Relaxed structures from a DFT study of H2S adsorbed on fluorinated monoclinic ZrO2(001), with 7.5 bridging F per nm²

They can include metastable forms and reference structures, such as a clean host or a free molecule. Learned potentials proposed many of the starting structures, and made any amorphous part.

A slab (F16H2O56SZr32), relaxed in r2SCAN+rVV10 with the first 28 atoms held:
107
Lattice="10.2553 0 0 0 10.4642 0 0 0 27" pbc="T T F"
F 4.083 1.177 5
F 9.21 1.177 5.001
F 4.082 6.41 5.001
F 9.21 6.41 5
O 4.286 3.775 5.25
O 9.414 3.775 5.249
O 4.287 9.007 5.25
O 9.413 9.007 5.25
F 1.43 0.992 5.605
F 6.557 0.99 5.606
F 1.429 6.222 5.605
F 6.558 6.223 5.606
Zr 3.063 4.962 6.159
Zr 8.192 4.962 6.159
Zr 3.063 10.194 6.159
Zr 8.191 10.194 6.16
Zr 0.015 2.413 6.381
Zr 5.142 2.413 6.381
Zr 0.015 7.645 6.381
Zr 5.143 7.645 6.382
O 1.687 3.578 6.772
O 6.816 3.578 6.772
O 1.687 8.81 6.772
O 6.815 8.811 6.773
O 3.662 1.249 7.48
O 8.789 1.249 7.48
O 3.662 6.481 7.479
O 8.79 6.48 7.48
O 4.071 3.918 7.795
O 9.2 3.919 7.794
O 4.069 9.151 7.8
O 9.201 9.151 7.797
O 0.894 1.597 8.279
O 6.019 1.599 8.277
O 0.892 6.832 8.277
O 6.021 6.83 8.275
Zr 2.493 2.802 8.704
Zr 7.621 2.799 8.701
Zr 2.489 8.036 8.708
Zr 7.621 8.032 8.703
Zr 4.766 0.229 9.134
Zr 9.9 0.226 9.138
Zr 4.764 5.462 9.131
Zr 9.892 5.461 9.132
O 1.284 4.242 9.496
O 6.41 4.24 9.495
O 1.29 9.474 9.509
O 6.417 9.478 9.49
O 3.197 1.334 10.091
O 8.328 1.333 10.088
O 3.196 6.569 10.088
O 8.326 6.566 10.085
O 3.651 3.884 10.387
O 8.776 3.885 10.385
O 3.656 9.12 10.404
O 8.785 9.115 10.392
O 0.436 0.971 10.994
O 5.563 0.97 10.985
O 0.439 6.211 10.981
O 5.56 6.205 10.978
Zr 2.089 4.991 11.341
Zr 7.211 4.989 11.338
Zr 7.214 10.216 11.34
Zr 2.101 10.23 11.369
Zr 4.349 2.415 11.776
Zr 9.474 2.419 11.768
Zr 4.353 7.654 11.777
Zr 9.496 7.658 11.774
O 0.827 3.614 12.181
O 5.963 3.611 12.189
O 0.855 8.841 12.199
O 5.989 8.812 12.164
O 2.767 1.318 12.704
O 7.882 1.299 12.692
O 2.767 6.54 12.694
O 7.912 6.53 12.686
O 3.192 3.979 12.98
O 8.323 3.97 12.984
O 3.216 9.22 13.026
O 8.336 9.204 12.991
O 5.133 1.669 13.706
O 10.235 1.68 13.714
O 0.024 6.899 13.723
O 5.161 6.857 13.698
Zr 1.685 2.802 14.073
Zr 6.827 2.801 14.077
Zr 1.718 8.04 14.097
Zr 6.845 8.004 14.064
Zr 8.892 0.267 14.327
Zr 3.777 5.492 14.322
Zr 8.914 5.495 14.321
Zr 3.78 0.296 14.413
F 5.435 4.243 14.85
F 5.427 9.392 14.78
F 0.297 9.49 14.845
F 0.314 4.263 14.853
O 2.423 1.42 15.243
O 7.691 6.669 15.248
O 7.646 1.433 15.252
O 2.562 6.676 15.251
F 2.792 4.01 15.466
F 7.91 4.023 15.465
F 2.764 9.258 15.518
F 7.879 9.267 15.478
S 4.942 1.053 16.92
H 5.899 0.116 17.032
H 4.026 0.345 17.603

A slab (F16H2O56SZr32), relaxed in r2SCAN+rVV10 with the first 28 atoms held:
107
Lattice="10.2553 0 0 0 10.4642 0 0 0 27" pbc="T T F"
F 4.083 1.177 5
F 9.21 1.177 5.001
F 4.082 6.41 5.001
F 9.21 6.41 5
O 4.286 3.775 5.25
O 9.414 3.775 5.249
O 4.287 9.007 5.25
O 9.413 9.007 5.25
F 1.43 0.992 5.605
F 6.557 0.99 5.606
F 1.429 6.222 5.605
F 6.558 6.223 5.606
Zr 3.063 4.962 6.159
Zr 8.192 4.962 6.159
Zr 3.063 10.194 6.159
Zr 8.191 10.194 6.16
Zr 0.015 2.413 6.381
Zr 5.142 2.413 6.381
Zr 0.015 7.645 6.381
Zr 5.143 7.645 6.382
O 1.687 3.578 6.772
O 6.816 3.578 6.772
O 1.687 8.81 6.772
O 6.815 8.811 6.773
O 3.662 1.249 7.48
O 8.789 1.249 7.48
O 3.662 6.481 7.479
O 8.79 6.48 7.48
O 4.071 3.918 7.795
O 9.2 3.919 7.795
O 4.069 9.151 7.8
O 9.201 9.151 7.797
O 0.894 1.597 8.279
O 6.019 1.599 8.278
O 0.892 6.832 8.277
O 6.021 6.831 8.276
Zr 2.493 2.802 8.704
Zr 7.621 2.799 8.701
Zr 2.489 8.036 8.708
Zr 7.622 8.032 8.703
Zr 4.766 0.229 9.134
Zr 9.9 0.226 9.138
Zr 4.764 5.462 9.131
Zr 9.892 5.461 9.132
O 1.284 4.242 9.496
O 6.411 4.24 9.495
O 1.29 9.474 9.509
O 6.418 9.479 9.489
O 3.197 1.334 10.092
O 8.329 1.333 10.088
O 3.196 6.569 10.088
O 8.326 6.566 10.085
O 3.651 3.884 10.387
O 8.777 3.885 10.385
O 3.656 9.12 10.404
O 8.786 9.115 10.392
O 0.436 0.97 10.995
O 5.563 0.97 10.985
O 0.439 6.211 10.982
O 5.56 6.205 10.978
Zr 2.089 4.991 11.341
Zr 7.211 4.989 11.338
Zr 7.214 10.216 11.34
Zr 2.102 10.23 11.368
Zr 4.349 2.415 11.776
Zr 9.474 2.419 11.768
Zr 4.353 7.654 11.777
Zr 9.496 7.658 11.774
O 0.828 3.615 12.181
O 5.963 3.61 12.188
O 0.855 8.84 12.199
O 5.99 8.81 12.164
O 2.767 1.317 12.704
O 7.882 1.299 12.692
O 2.767 6.54 12.695
O 7.912 6.53 12.686
O 3.193 3.979 12.98
O 8.323 3.97 12.984
O 3.216 9.22 13.026
O 8.337 9.204 12.991
O 5.132 1.67 13.706
O 10.236 1.68 13.714
O 0.025 6.899 13.723
O 5.162 6.857 13.698
Zr 1.686 2.802 14.073
Zr 6.828 2.801 14.077
Zr 1.718 8.04 14.097
Zr 6.846 8.004 14.064
Zr 8.893 0.267 14.326
Zr 3.778 5.492 14.322
Zr 8.915 5.494 14.321
Zr 3.781 0.296 14.412
F 5.436 4.242 14.85
F 5.429 9.394 14.776
F 0.298 9.49 14.846
F 0.314 4.262 14.854
O 2.424 1.421 15.244
O 7.692 6.668 15.248
O 7.645 1.431 15.251
O 2.563 6.677 15.251
F 2.793 4.01 15.466
F 7.911 4.022 15.465
F 2.765 9.259 15.518
F 7.878 9.267 15.478
S 4.936 1.044 16.922
H 5.891 0.105 17.039
H 4.016 0.332 17.596
